Relaxed point defects in GeSi8C9 (I-4m2)

Each is one defect in a periodic cell, named by the atoms that it adds and removes. Nearby atoms may have rearranged, and its site needn't be the most stable one. Unless it was free, the lattice is the bulk crystal's, which may come from another functional.

One interstitial H atom (C54Ge6HSi48, charge +1), loosely relaxed in r2SCAN+rVV10:
109
Lattice="0 -9.2805 -4.3753 -9.2805 0 -4.3753 9.2805 0 -8.7507" pbc="T T T"
C -0.014 -7.671 -16.377
Si 1.525 -7.641 -15.348
C 1.641 -9.276 -14.291
C -1.547 -6.186 -14.22
C 1.544 -6.17 -14.217
Si -3.082 -6.196 -13.123
Si -0.004 -6.167 -13.127
Si 3.088 -6.192 -13.127
Si -0.005 -3.115 -13.136
Si 3.153 -9.279 -13.043
C -3.036 -4.641 -12.072
C 3.038 -4.64 -12.074
C 6.244 -4.64 -12.076
C -3.09 -7.735 -12.032
C 0.018 -7.68 -12.003
C 3.099 -7.723 -12.018
C 6.186 -7.733 -12.032
C -0.001 -4.642 -12.032
C -0.016 -1.61 -12.002
C 3.083 -1.551 -12.028
Si 1.519 -1.646 -10.975
Si -4.641 -7.744 -10.935
Si -1.559 -7.726 -10.937
Si 1.564 -7.724 -10.926
Si 4.652 -7.739 -10.923
Si 7.718 -7.713 -10.943
Si 1.536 -4.656 -10.946
Ge -4.64 -4.641 -10.938
Si -1.537 -4.643 -10.942
Ge 4.643 -4.642 -10.939
Si 7.744 -4.64 -10.946
Si -1.565 -1.569 -10.942
Si 4.647 -1.549 -10.931
H 2.555 -0.042 -10.551
C -1.585 -0.001 -9.898
C -4.639 -6.244 -9.803
C -1.542 -6.19 -9.848
C 1.546 -6.191 -9.843
C 4.643 -6.241 -9.799
C -1.548 -3.097 -9.843
C 1.543 -3.111 -9.839
C 7.731 -3.097 -9.848
C -4.639 -3.04 -9.8
C 4.64 -3.041 -9.8
C 4.634 -0.001 -9.835
Si -6.197 -6.192 -8.758
Si -3.082 -6.199 -8.752
Si 6.183 -0.001 -8.75
Si -0.001 -6.178 -8.746
Si 3.084 -6.199 -8.749
Si -3.083 -3.085 -8.748
Si -0.006 -3.118 -8.747
Si 3.088 -3.091 -8.749
Si 6.2 -3.087 -8.75
Si -3.102 0 -8.748
Ge -0.035 -0.004 -8.724
C -6.196 -7.731 -7.654
C -3.096 -7.736 -7.656
C 3.095 -7.734 -7.657
C -6.242 -4.639 -7.701
C -3.036 -4.642 -7.7
C -0.002 -4.642 -7.656
C 3.036 -4.642 -7.698
C -6.185 -1.546 -7.658
C -3.09 -1.546 -7.657
C 6.185 -1.548 -7.656
C -0.002 -7.677 -7.615
C 0.017 -1.605 -7.625
C 3.098 -1.556 -7.644
Si -4.635 -7.734 -6.556
Si -1.559 -7.721 -6.563
Si 1.556 -7.721 -6.567
Si -7.744 -4.626 -6.575
Ge -4.639 -4.639 -6.566
Si -1.538 -4.64 -6.568
Si 1.535 -4.64 -6.567
Si -7.724 -1.556 -6.568
Si -1.56 -1.556 -6.561
Si 1.564 -1.561 -6.55
Si -4.641 -1.536 -6.56
Si 4.65 -1.542 -6.548
C -1.549 -6.185 -5.473
C 1.546 -6.186 -5.472
C -7.734 -3.091 -5.471
C -1.543 -3.092 -5.473
C 1.546 -3.095 -5.469
C -7.681 0.001 -5.515
C -4.64 0 -5.468
C -1.6 0 -5.512
C 1.606 -0.001 -5.509
C 4.649 0 -5.468
C -4.639 -6.241 -5.426
C -4.638 -3.037 -5.429
Si -3.081 -6.195 -4.376
Si -0.005 -6.165 -4.384
Si -6.195 -3.088 -4.384
Si -3.082 -3.082 -4.378
Si 0 -3.102 -4.373
Si 3.083 -3.081 -4.375
Si -6.182 0 -4.393
Si -3.105 0 -4.378
Ge 0.001 0 -4.372
Si 3.108 0 -4.375
C -0.001 -4.638 -3.285
C -3.095 -1.546 -3.281
C -0.002 -1.603 -3.24
Si -1.558 -1.559 -2.188
C -1.605 0 -1.136
Ge -0.001 0.001 -0.009

One interstitial H atom (C54Ge6HSi48, charge -1), loosely relaxed in r2SCAN+rVV10:
109
Lattice="0 -9.2805 -4.3753 -9.2805 0 -4.3753 9.2805 0 -8.7507" pbc="T T T"
C 0 -7.693 -16.368
Si 1.556 -7.728 -15.315
C -1.547 -6.178 -14.232
C 1.549 -6.195 -14.216
Si -3.075 -6.202 -13.134
Si -0.007 -6.178 -13.131
Si 3.083 -6.202 -13.126
Si 6.189 -6.218 -13.127
Si 0.001 -3.111 -13.111
C -3.043 -4.652 -12.068
C 6.201 -4.692 -12.073
C 3.031 -4.646 -12.073
C 6.188 -7.752 -12.034
C -3.095 -7.738 -12.033
C 0.001 -7.679 -11.991
C 3.097 -7.737 -12.031
C 0.001 -4.651 -12.026
C 0.002 -1.607 -11.982
C 3.088 -1.552 -12.029
Si 7.741 -4.585 -10.985
Si -4.643 -7.751 -10.937
Si 4.644 -7.751 -10.935
Si -1.558 -7.73 -10.939
Si 1.56 -7.727 -10.941
Si 7.723 -7.719 -10.938
Ge 4.63 -4.656 -10.935
Ge -4.644 -4.647 -10.936
Si -1.537 -4.647 -10.943
Si 1.535 -4.646 -10.942
Si -1.558 -1.561 -10.937
Si 1.557 -1.562 -10.937
Si 4.634 -1.534 -10.933
C -1.603 -0.002 -9.886
C 1.607 -0.004 -9.884
C -4.642 -6.251 -9.803
C 4.636 -6.255 -9.794
C -1.547 -6.193 -9.845
C 1.546 -6.193 -9.844
C -1.547 -3.1 -9.843
C 1.547 -3.099 -9.842
C 7.736 -3.1 -9.787
C -4.644 -3.042 -9.8
C 4.641 -3.044 -9.8
C 4.637 -0.004 -9.837
Si -3.112 -9.279 -8.752
Ge 0.009 -9.275 -8.751
Si -3.104 -0.004 -8.754
Ge 0.002 -0.002 -8.751
Si 6.184 -0.015 -8.761
Ge 9.27 -0.014 -8.758
Si -6.199 -6.201 -8.748
Si -3.084 -6.202 -8.75
Si 0 -6.179 -8.746
Si 3.08 -6.204 -8.747
Si -3.085 -3.086 -8.749
Si 0.001 -3.108 -8.745
Si 3.083 -3.088 -8.748
Si 6.2 -3.09 -8.738
Si 3.106 -0.005 -8.749
C -6.186 -7.739 -7.656
C -3.094 -7.732 -7.658
C 3.09 -7.741 -7.657
C -6.233 -4.644 -7.695
C -3.039 -4.647 -7.704
C 0.002 -4.646 -7.66
C 3.032 -4.647 -7.695
C -6.174 -1.552 -7.652
C 3.091 -1.552 -7.652
C -3.094 -1.547 -7.66
C -0.001 -7.675 -7.614
C 0.005 -1.603 -7.618
C 6.183 -1.552 -7.65
Si -4.641 -7.751 -6.56
Si -1.56 -7.74 -6.559
Si 1.556 -7.728 -6.561
Si -7.737 -4.65 -6.566
Ge -4.633 -4.635 -6.552
Si -1.537 -4.645 -6.574
Si 1.53 -4.637 -6.556
Si -7.709 -1.554 -6.56
Si -1.556 -1.565 -6.571
Si 1.554 -1.57 -6.552
Si 4.639 -1.541 -6.557
Si -4.632 -1.549 -6.549
C -1.547 -6.196 -5.47
C 1.549 -6.194 -5.472
C -7.73 -3.098 -5.466
C -1.546 -3.1 -5.52
C 1.53 -3.098 -5.455
C -7.673 -0.001 -5.502
C -4.642 -0.001 -5.473
C -1.603 -0.005 -5.51
C 1.608 -0.001 -5.516
C 4.64 -0.004 -5.468
C -4.644 -6.253 -5.434
C -4.617 -3.041 -5.408
Si 0.005 -6.189 -4.37
Si -6.187 -3.087 -4.376
Si 3.072 -3.087 -4.373
Si -6.176 -0.006 -4.376
Si 3.106 -0.009 -4.377
Si -3.019 -3.089 -4.326
Si -0.059 -3.106 -4.325
C 0.036 -4.682 -3.28
H -1.552 -3.096 -3.278
C -3.134 -1.511 -3.28
C 0.046 -1.564 -3.237
Si -1.556 -1.628 -2.233
C -1.604 -0.029 -1.152
